Relaxed structures from a DFT study of the reaction GeH3* → GeH2* + H* (decomposition of an adsorbed fragment; the group's H moves to a surface Si atom that is three or more bonds from its site, and its Ge atom bonds to a surface Si atom that is two bonds from its site) at the two atoms of one dimer (Ge-GeH3 and Ge-H) on otherwise clean Si(001)-2×1

They can include metastable forms and reference structures, such as a clean host or a free molecule. Learned potentials proposed many of the starting structures, and made any amorphous part.

A slab (Ge3H36Si110), relaxed in r2SCAN+rVV10 with the first 64 atoms held:
149
Lattice="15.3748 0 0 0 15.3748 0 0 0 25" pbc="T T F"
H 1.922 0.789 6
H 5.766 0.789 6
H 9.609 0.789 6
H 13.453 0.789 6
H 1.922 3.055 6
H 5.766 3.055 6
H 9.609 3.055 6
H 13.453 3.055 6
H 1.922 4.633 6
H 5.766 4.633 6
H 9.609 4.633 6
H 13.453 4.633 6
H 1.922 6.899 6
H 5.766 6.899 6
H 9.609 6.899 6
H 13.453 6.899 6
H 1.922 8.476 6
H 5.766 8.476 6
H 9.609 8.476 6
H 13.453 8.476 6
H 1.922 10.742 6
H 5.766 10.742 6
H 9.609 10.742 6
H 13.453 10.742 6
H 1.922 12.32 6
H 5.766 12.32 6
H 9.609 12.32 6
H 13.453 12.32 6
H 1.922 14.586 6
H 5.766 14.586 6
H 9.609 14.586 6
H 13.453 14.586 6
Si 1.922 1.922 6.968
Si 5.766 1.922 6.968
Si 9.609 1.922 6.968
Si 13.453 1.922 6.968
Si 1.922 5.766 6.968
Si 5.766 5.766 6.968
Si 9.609 5.766 6.968
Si 13.453 5.766 6.968
Si 1.922 9.609 6.968
Si 5.766 9.609 6.968
Si 9.609 9.609 6.968
Si 13.453 9.609 6.968
Si 1.922 13.453 6.968
Si 5.766 13.453 6.968
Si 9.609 13.453 6.968
Si 13.453 13.453 6.968
Si 0 1.922 8.327
Si 3.844 1.922 8.327
Si 7.687 1.922 8.327
Si 11.531 1.922 8.327
Si 0 5.766 8.327
Si 3.844 5.766 8.327
Si 7.687 5.766 8.327
Si 11.531 5.766 8.327
Si 0 9.609 8.327
Si 3.844 9.609 8.327
Si 7.687 9.609 8.327
Si 11.531 9.609 8.327
Si 0 13.453 8.327
Si 3.844 13.453 8.327
Si 7.687 13.453 8.327
Si 11.531 13.453 8.327
Si 3.896 3.846 9.681
Si 7.658 3.847 9.686
Si 15.342 3.844 9.687
Si 11.553 3.851 9.706
Si 3.864 7.681 9.677
Si 7.645 7.682 9.683
Si 11.576 7.674 9.666
Si 15.328 7.686 9.673
Si 3.893 11.538 9.665
Si 7.668 11.535 9.675
Si 11.6 11.544 9.67
Si 15.36 11.534 9.683
Si 3.872 15.372 9.695
Si 7.648 15.371 9.707
Si 11.529 15.368 9.706
Si 15.312 15.373 9.68
Si 1.892 0.001 10.939
Si 1.939 3.844 10.938
Si 9.622 7.644 10.919
Si 1.901 7.688 10.94
Si 1.953 11.533 10.939
Si 9.645 11.565 10.914
Si 9.589 3.866 10.992
Si 9.582 15.354 11.027
Si 5.779 3.85 11.139
Si 13.458 3.847 11.145
Si 5.742 7.671 11.121
Si 13.45 7.682 11.12
Si 5.771 11.547 11.103
Si 13.483 11.539 11.132
Si 13.426 15.372 11.138
Si 5.756 15.367 11.162
Si 9.713 9.606 12.12
Si 1.913 1.922 12.266
Si 9.592 1.938 12.307
Si 1.913 5.766 12.265
Si 9.57 5.791 12.339
Si 1.945 9.611 12.266
Si 1.917 13.454 12.267
Si 9.574 13.404 12.359
Si 5.745 1.932 12.55
Si 13.452 1.918 12.547
Si 13.448 5.775 12.546
Si 5.748 9.617 12.463
Si 13.498 9.608 12.512
Si 5.756 5.768 12.561
Si 5.759 13.43 12.569
Si 13.458 13.452 12.554
Si 7.865 9.623 13.471
Si 11.457 9.622 13.696
Si 0.101 1.814 13.803
Si 7.761 1.946 13.808
Si 11.421 1.948 13.788
Si 3.722 2.034 13.803
Si 3.726 5.654 13.797
Si 11.414 5.764 13.791
Si 0.1 5.88 13.801
Si 0.127 9.502 13.792
Si 3.767 9.718 13.799
Si 3.728 13.341 13.803
Si 11.436 13.418 13.824
Si 0.108 13.561 13.807
Si 7.749 5.819 13.877
Si 7.751 13.352 13.894
Si 2.852 -0.001 14.538
Si 0.98 3.847 14.533
Si 2.867 7.692 14.529
Si 0.998 11.531 14.535
Si 10.732 -0.001 14.87
Si 10.784 11.471 14.938
Si 8.425 15.357 14.898
Si 8.414 3.864 14.987
Si 10.814 3.856 15.023
Ge 10.841 7.737 15.012
Ge 8.351 7.887 15.038
Si 8.392 11.325 14.991
Si 0.629 0.002 15.264
Si 3.202 3.846 15.264
Si 0.643 7.694 15.258
Si 3.223 11.526 15.262
H 11.352 3.857 16.413
H 11.415 7.789 16.436
Ge 7.612 9.68 16.637
H 6.075 9.695 16.657
H 8.12 9.684 18.086

A slab (Ge3H36Si110), relaxed in r2SCAN+rVV10 with the first 64 atoms held:
149
Lattice="15.3748 0 0 0 15.3748 0 0 0 25" pbc="T T F"
H 1.922 0.789 6
H 5.766 0.789 6
H 9.609 0.789 6
H 13.453 0.789 6
H 1.922 3.055 6
H 5.766 3.055 6
H 9.609 3.055 6
H 13.453 3.055 6
H 1.922 4.633 6
H 5.766 4.633 6
H 9.609 4.633 6
H 13.453 4.633 6
H 1.922 6.899 6
H 5.766 6.899 6
H 9.609 6.899 6
H 13.453 6.899 6
H 1.922 8.476 6
H 5.766 8.476 6
H 9.609 8.476 6
H 13.453 8.476 6
H 1.922 10.742 6
H 5.766 10.742 6
H 9.609 10.742 6
H 13.453 10.742 6
H 1.922 12.32 6
H 5.766 12.32 6
H 9.609 12.32 6
H 13.453 12.32 6
H 1.922 14.586 6
H 5.766 14.586 6
H 9.609 14.586 6
H 13.453 14.586 6
Si 1.922 1.922 6.968
Si 5.766 1.922 6.968
Si 9.609 1.922 6.968
Si 13.453 1.922 6.968
Si 1.922 5.766 6.968
Si 5.766 5.766 6.968
Si 9.609 5.766 6.968
Si 13.453 5.766 6.968
Si 1.922 9.609 6.968
Si 5.766 9.609 6.968
Si 9.609 9.609 6.968
Si 13.453 9.609 6.968
Si 1.922 13.453 6.968
Si 5.766 13.453 6.968
Si 9.609 13.453 6.968
Si 13.453 13.453 6.968
Si 0 1.922 8.327
Si 3.844 1.922 8.327
Si 7.687 1.922 8.327
Si 11.531 1.922 8.327
Si 0 5.766 8.327
Si 3.844 5.766 8.327
Si 7.687 5.766 8.327
Si 11.531 5.766 8.327
Si 0 9.609 8.327
Si 3.844 9.609 8.327
Si 7.687 9.609 8.327
Si 11.531 9.609 8.327
Si 0 13.453 8.327
Si 3.844 13.453 8.327
Si 7.687 13.453 8.327
Si 11.531 13.453 8.327
Si 3.874 0.001 9.692
Si 7.645 0.009 9.706
Si 11.53 0.009 9.708
Si 3.894 3.835 9.664
Si 7.659 3.839 9.67
Si 11.601 3.831 9.665
Si 15.366 3.839 9.677
Si 3.861 7.695 9.675
Si 7.638 7.689 9.68
Si 11.571 7.7 9.668
Si 15.326 7.691 9.673
Si 3.906 11.53 9.687
Si 7.671 11.531 9.699
Si 11.561 11.524 9.708
Si 15.346 11.531 9.692
Si 15.316 15.372 9.679
Si 1.953 3.84 10.939
Si 9.64 3.82 10.899
Si 1.899 7.691 10.938
Si 9.615 7.754 10.918
Si 1.948 11.531 10.94
Si 1.896 15.368 10.937
Si 9.583 0.02 11.028
Si 9.61 11.524 11.008
Si 5.768 3.817 11.107
Si 13.486 3.831 11.118
Si 5.737 7.713 11.118
Si 13.446 7.707 11.122
Si 13.428 15.352 11.134
Si 5.79 11.531 11.153
Si 13.463 11.525 11.151
Si 5.752 15.369 11.163
Si 9.677 5.778 12.106
Si 1.921 1.916 12.26
Si 1.94 5.766 12.26
Si 1.913 9.61 12.27
Si 1.918 13.451 12.272
Si 9.58 13.455 12.342
Si 9.534 1.998 12.359
Si 5.724 5.759 12.446
Si 9.575 9.593 12.351
Si 13.492 1.907 12.521
Si 13.517 5.763 12.486
Si 5.758 1.927 12.567
Si 5.77 9.607 12.571
Si 13.427 9.605 12.565
Si 5.778 13.446 12.576
Si 13.436 13.446 12.566
Si 7.829 5.752 13.469
Si 11.476 5.791 13.66
Si 0.119 1.798 13.809
Si 11.49 1.86 13.812
Si 3.726 2.023 13.8
Si 3.756 5.66 13.794
Si 0.128 5.871 13.791
Si 0.092 9.495 13.801
Si 3.732 9.722 13.799
Si 11.394 9.68 13.819
Si 3.737 13.34 13.806
Si 7.793 13.47 13.85
Si 0.099 13.552 13.803
Si 7.736 1.9 13.913
Si 7.764 9.596 13.889
Si 11.424 13.296 13.85
Si 0.994 3.837 14.529
Si 10.592 3.845 14.526
Si 2.863 7.689 14.528
Si 0.98 11.522 14.54
Si 2.85 15.365 14.543
Si 10.461 15.289 14.569
Si 8.268 3.996 14.966
Ge 8.352 7.493 15.017
Ge 10.838 7.659 15.005
Si 8.442 11.534 15.063
Si 8.247 15.365 15.221
Si 3.219 3.845 15.25
Si 0.637 7.682 15.256
Si 3.203 11.529 15.264
Si 10.864 11.488 15.251
Si 0.625 15.36 15.271
H 11.403 7.532 16.428
H 7.821 11.55 16.421
Ge 7.69 5.705 16.651
H 6.159 5.655 16.777
H 8.3 5.652 18.058

A slab (Ge3H36Si110), relaxed in r2SCAN+rVV10 with the first 64 atoms held:
149
Lattice="15.3748 0 0 0 15.3748 0 0 0 25" pbc="T T F"
H 1.922 0.789 6
H 5.766 0.789 6
H 9.609 0.789 6
H 13.453 0.789 6
H 1.922 3.055 6
H 5.766 3.055 6
H 9.609 3.055 6
H 13.453 3.055 6
H 1.922 4.633 6
H 5.766 4.633 6
H 9.609 4.633 6
H 13.453 4.633 6
H 1.922 6.899 6
H 5.766 6.899 6
H 9.609 6.899 6
H 13.453 6.899 6
H 1.922 8.476 6
H 5.766 8.476 6
H 9.609 8.476 6
H 13.453 8.476 6
H 1.922 10.742 6
H 5.766 10.742 6
H 9.609 10.742 6
H 13.453 10.742 6
H 1.922 12.32 6
H 5.766 12.32 6
H 9.609 12.32 6
H 13.453 12.32 6
H 1.922 14.586 6
H 5.766 14.586 6
H 9.609 14.586 6
H 13.453 14.586 6
Si 1.922 1.922 6.968
Si 5.766 1.922 6.968
Si 9.609 1.922 6.968
Si 13.453 1.922 6.968
Si 1.922 5.766 6.968
Si 5.766 5.766 6.968
Si 9.609 5.766 6.968
Si 13.453 5.766 6.968
Si 1.922 9.609 6.968
Si 5.766 9.609 6.968
Si 9.609 9.609 6.968
Si 13.453 9.609 6.968
Si 1.922 13.453 6.968
Si 5.766 13.453 6.968
Si 9.609 13.453 6.968
Si 13.453 13.453 6.968
Si 0 1.922 8.327
Si 3.844 1.922 8.327
Si 7.687 1.922 8.327
Si 11.531 1.922 8.327
Si 0 5.766 8.327
Si 3.844 5.766 8.327
Si 7.687 5.766 8.327
Si 11.531 5.766 8.327
Si 0 9.609 8.327
Si 3.844 9.609 8.327
Si 7.687 9.609 8.327
Si 11.531 9.609 8.327
Si 0 13.453 8.327
Si 3.844 13.453 8.327
Si 7.687 13.453 8.327
Si 11.531 13.453 8.327
Si 3.87 0.003 9.693
Si 7.635 0.003 9.699
Si 11.524 0.007 9.705
Si 15.313 0.001 9.679
Si 3.899 3.835 9.668
Si 7.671 3.839 9.677
Si 11.604 3.831 9.668
Si 15.364 3.841 9.683
Si 3.863 7.694 9.675
Si 7.643 7.692 9.683
Si 11.571 7.701 9.669
Si 15.325 7.689 9.675
Si 3.902 11.53 9.685
Si 7.663 11.529 9.691
Si 11.56 11.522 9.703
Si 15.346 11.531 9.688
Si 1.892 -0.001 10.938
Si 1.956 3.841 10.94
Si 9.652 3.812 10.913
Si 1.9 7.687 10.938
Si 9.618 7.729 10.926
Si 1.944 11.533 10.94
Si 9.568 0.019 11.012
Si 9.602 11.504 10.992
Si 13.423 0.003 11.132
Si 5.776 3.819 11.112
Si 13.485 3.837 11.13
Si 5.739 7.705 11.118
Si 13.445 7.694 11.125
Si 5.786 11.531 11.149
Si 13.461 11.529 11.144
Si 5.748 0.007 11.162
Si 9.712 5.766 12.129
Si 1.918 1.919 12.267
Si 9.545 1.967 12.348
Si 1.945 5.765 12.266
Si 1.913 9.609 12.264
Si 9.564 9.585 12.346
Si 9.561 13.438 12.298
Si 1.917 13.454 12.268
Si 13.461 1.92 12.547
Si 5.746 5.758 12.458
Si 13.496 5.765 12.515
Si 13.456 13.46 12.541
Si 5.773 1.934 12.58
Si 5.759 9.604 12.562
Si 13.449 9.604 12.55
Si 5.765 13.453 12.562
Si 7.858 5.747 13.473
Si 11.457 5.753 13.705
Si 0.108 1.81 13.809
Si 3.732 2.03 13.803
Si 11.433 1.972 13.808
Si 3.768 5.659 13.797
Si 0.127 5.871 13.792
Si 0.102 9.494 13.802
Si 11.415 9.615 13.797
Si 3.727 9.721 13.796
Si 3.732 13.348 13.803
Si 11.424 13.418 13.784
Si 7.784 13.5 13.828
Si 0.103 13.561 13.804
Si 7.765 1.935 13.919
Si 7.748 9.565 13.885
Si 2.851 0.002 14.543
Si 0.999 3.841 14.533
Si 2.866 7.684 14.529
Si 0.982 11.527 14.534
Si 10.454 0.01 14.568
Si 10.738 3.902 14.923
Si 8.347 4.018 14.975
Ge 8.344 7.485 15.04
Ge 10.835 7.64 15.02
Si 8.348 11.542 15.032
Si 10.747 11.524 14.976
Si 8.247 0.002 15.22
Si 3.224 3.848 15.257
Si 0.641 7.679 15.259
Si 3.204 11.533 15.258
Si 0.624 15.371 15.268
H 11.41 7.589 16.443
H 7.857 11.563 16.44
Ge 7.614 5.68 16.635
H 6.078 5.682 16.683
H 8.147 5.672 18.075

A slab (Ge3H36Si110), relaxed in r2SCAN+rVV10 with the first 64 atoms held:
149
Lattice="15.3748 0 0 0 15.3748 0 0 0 25" pbc="T T F"
H 1.922 0.789 6
H 5.766 0.789 6
H 9.609 0.789 6
H 13.453 0.789 6
H 1.922 3.055 6
H 5.766 3.055 6
H 9.609 3.055 6
H 13.453 3.055 6
H 1.922 4.633 6
H 5.766 4.633 6
H 9.609 4.633 6
H 13.453 4.633 6
H 1.922 6.899 6
H 5.766 6.899 6
H 9.609 6.899 6
H 13.453 6.899 6
H 1.922 8.476 6
H 5.766 8.476 6
H 9.609 8.476 6
H 13.453 8.476 6
H 1.922 10.742 6
H 5.766 10.742 6
H 9.609 10.742 6
H 13.453 10.742 6
H 1.922 12.32 6
H 5.766 12.32 6
H 9.609 12.32 6
H 13.453 12.32 6
H 1.922 14.586 6
H 5.766 14.586 6
H 9.609 14.586 6
H 13.453 14.586 6
Si 1.922 1.922 6.968
Si 5.766 1.922 6.968
Si 9.609 1.922 6.968
Si 13.453 1.922 6.968
Si 1.922 5.766 6.968
Si 5.766 5.766 6.968
Si 9.609 5.766 6.968
Si 13.453 5.766 6.968
Si 1.922 9.609 6.968
Si 5.766 9.609 6.968
Si 9.609 9.609 6.968
Si 13.453 9.609 6.968
Si 1.922 13.453 6.968
Si 5.766 13.453 6.968
Si 9.609 13.453 6.968
Si 13.453 13.453 6.968
Si 0 1.922 8.327
Si 3.844 1.922 8.327
Si 7.687 1.922 8.327
Si 11.531 1.922 8.327
Si 0 5.766 8.327
Si 3.844 5.766 8.327
Si 7.687 5.766 8.327
Si 11.531 5.766 8.327
Si 0 9.609 8.327
Si 3.844 9.609 8.327
Si 7.687 9.609 8.327
Si 11.531 9.609 8.327
Si 0 13.453 8.327
Si 3.844 13.453 8.327
Si 7.687 13.453 8.327
Si 11.531 13.453 8.327
Si 7.631 0 9.702
Si 11.518 -0.001 9.716
Si 3.898 3.844 9.68
Si 7.657 3.846 9.684
Si 11.566 3.849 9.697
Si 15.347 3.844 9.682
Si 3.859 7.683 9.674
Si 7.643 7.682 9.681
Si 11.577 7.671 9.668
Si 15.322 7.687 9.676
Si 3.904 11.539 9.669
Si 7.681 11.54 9.685
Si 11.611 11.545 9.671
Si 15.365 11.533 9.685
Si 3.863 15.369 9.692
Si 15.307 15.369 9.679
Si 1.941 3.842 10.936
Si 1.898 7.691 10.94
Si 9.619 7.674 10.915
Si 1.96 11.531 10.94
Si 9.664 11.581 10.923
Si 1.887 15.368 10.938
Si 9.6 3.879 10.974
Si 9.551 15.355 11.03
Si 5.783 3.84 11.139
Si 13.468 3.844 11.139
Si 5.737 7.685 11.111
Si 13.446 7.693 11.131
Si 13.492 11.531 11.138
Si 5.782 11.551 11.113
Si 13.422 15.35 11.139
Si 5.741 15.346 11.159
Si 9.742 9.621 12.134
Si 1.913 1.919 12.258
Si 9.593 1.969 12.309
Si 1.914 5.765 12.259
Si 9.594 5.796 12.321
Si 1.946 9.611 12.272
Si 1.92 13.45 12.271
Si 9.575 13.427 12.384
Si 5.729 1.91 12.538
Si 13.478 1.904 12.523
Si 5.737 5.773 12.533
Si 13.462 5.771 12.537
Si 5.765 9.619 12.472
Si 13.465 9.611 12.539
Si 5.786 13.425 12.593
Si 13.439 13.437 12.568
Si 7.888 9.639 13.471
Si 11.432 9.717 13.749
Si 0.11 1.806 13.803
Si 7.719 1.773 13.837
Si 11.461 1.903 13.77
Si 3.715 2.02 13.799
Si 3.723 5.656 13.793
Si 11.433 5.767 13.784
Si 0.107 5.878 13.801
Si 7.725 5.874 13.838
Si 0.117 9.504 13.789
Si 3.776 9.719 13.8
Si 3.738 13.334 13.806
Si 0.102 13.549 13.804
Si 11.441 13.26 13.88
Si 7.783 13.369 13.928
Si 0.986 3.844 14.529
Si 2.869 7.698 14.527
Si 0.999 11.525 14.539
Si 2.848 15.358 14.54
Si 8.48 3.807 14.597
Si 10.553 15.275 14.556
Si 10.841 3.821 14.975
Ge 10.876 7.755 14.999
Ge 8.386 7.907 15.05
Si 8.505 11.326 14.984
Si 8.321 15.308 15.201
Si 3.21 3.841 15.256
Si 0.645 7.696 15.252
Si 10.923 11.433 15.304
Si 3.226 11.522 15.266
Si 0.624 15.365 15.26
H 11.186 3.831 16.425
H 11.424 7.756 16.434
H 6.049 9.688 16.555
Ge 7.587 9.722 16.613
H 8.015 9.661 18.088

A slab (Ge3H36Si110), relaxed in r2SCAN+rVV10 with the first 64 atoms held:
149
Lattice="15.3748 0 0 0 15.3748 0 0 0 25" pbc="T T F"
H 1.922 0.789 6
H 5.766 0.789 6
H 9.609 0.789 6
H 13.453 0.789 6
H 1.922 3.055 6
H 5.766 3.055 6
H 9.609 3.055 6
H 13.453 3.055 6
H 1.922 4.633 6
H 5.766 4.633 6
H 9.609 4.633 6
H 13.453 4.633 6
H 1.922 6.899 6
H 5.766 6.899 6
H 9.609 6.899 6
H 13.453 6.899 6
H 1.922 8.476 6
H 5.766 8.476 6
H 9.609 8.476 6
H 13.453 8.476 6
H 1.922 10.742 6
H 5.766 10.742 6
H 9.609 10.742 6
H 13.453 10.742 6
H 1.922 12.32 6
H 5.766 12.32 6
H 9.609 12.32 6
H 13.453 12.32 6
H 1.922 14.586 6
H 5.766 14.586 6
H 9.609 14.586 6
H 13.453 14.586 6
Si 1.922 1.922 6.968
Si 5.766 1.922 6.968
Si 9.609 1.922 6.968
Si 13.453 1.922 6.968
Si 1.922 5.766 6.968
Si 5.766 5.766 6.968
Si 9.609 5.766 6.968
Si 13.453 5.766 6.968
Si 1.922 9.609 6.968
Si 5.766 9.609 6.968
Si 9.609 9.609 6.968
Si 13.453 9.609 6.968
Si 1.922 13.453 6.968
Si 5.766 13.453 6.968
Si 9.609 13.453 6.968
Si 13.453 13.453 6.968
Si 0 1.922 8.327
Si 3.844 1.922 8.327
Si 7.687 1.922 8.327
Si 11.531 1.922 8.327
Si 0 5.766 8.327
Si 3.844 5.766 8.327
Si 7.687 5.766 8.327
Si 11.531 5.766 8.327
Si 0 9.609 8.327
Si 3.844 9.609 8.327
Si 7.687 9.609 8.327
Si 11.531 9.609 8.327
Si 0 13.453 8.327
Si 3.844 13.453 8.327
Si 7.687 13.453 8.327
Si 11.531 13.453 8.327
Si 15.308 0.001 9.682
Si 3.904 3.845 9.687
Si 7.669 3.846 9.695
Si 15.345 3.844 9.69
Si 11.566 3.852 9.705
Si 3.86 7.681 9.679
Si 7.638 7.686 9.679
Si 11.572 7.674 9.668
Si 15.32 7.684 9.679
Si 3.9 11.54 9.669
Si 7.667 11.535 9.675
Si 11.606 11.543 9.666
Si 15.365 11.534 9.681
Si 3.866 15.372 9.695
Si 7.629 15.371 9.695
Si 11.528 15.368 9.701
Si 1.888 0.003 10.94
Si 1.944 3.844 10.939
Si 1.897 7.688 10.941
Si 9.612 7.653 10.91
Si 1.956 11.535 10.94
Si 9.649 11.559 10.904
Si 9.61 3.867 10.999
Si 9.565 15.348 10.993
Si 13.419 0.004 11.141
Si 5.739 7.673 11.121
Si 13.44 7.675 11.135
Si 13.487 11.537 11.128
Si 5.778 11.555 11.114
Si 5.793 3.843 11.151
Si 13.464 3.847 11.154
Si 5.746 15.365 11.163
Si 9.716 9.608 12.124
Si 1.914 1.924 12.268
Si 9.589 1.917 12.296
Si 1.913 5.765 12.267
Si 9.591 5.803 12.34
Si 1.945 9.612 12.266
Si 9.546 13.409 12.327
Si 1.916 13.456 12.268
Si 5.75 9.618 12.467
Si 13.493 9.611 12.516
Si 13.454 13.454 12.543
Si 5.76 1.921 12.564
Si 13.44 1.919 12.56
Si 5.757 5.77 12.563
Si 13.431 5.766 12.57
Si 5.775 13.441 12.584
Si 7.868 9.636 13.475
Si 11.453 9.628 13.704
Si 0.099 1.816 13.806
Si 7.779 1.81 13.835
Si 3.726 2.029 13.806
Si 11.411 2.016 13.824
Si 3.726 5.654 13.801
Si 11.395 5.706 13.832
Si 0.098 5.875 13.804
Si 0.126 9.502 13.791
Si 3.767 9.719 13.8
Si 3.731 13.345 13.803
Si 11.418 13.399 13.79
Si 0.102 13.561 13.807
Si 7.747 5.858 13.889
Si 7.778 13.444 13.913
Si 0.983 3.846 14.54
Si 2.866 7.693 14.53
Si 0.997 11.532 14.534
Si 2.846 15.372 14.541
Si 10.486 0.01 14.563
Si 8.685 3.829 14.586
Ge 10.877 7.724 15.015
Si 8.371 11.363 14.973
Si 10.771 11.474 14.982
Ge 8.39 7.917 15.053
Si 10.904 3.852 15.236
Si 0.621 0.001 15.264
Si 3.208 3.843 15.267
Si 0.642 7.692 15.255
Si 3.222 11.53 15.261
Si 8.279 15.348 15.265
H 11.425 7.806 16.447
H 11.331 11.448 16.365
Ge 7.632 9.713 16.644
H 6.096 9.695 16.696
H 8.167 9.72 18.084
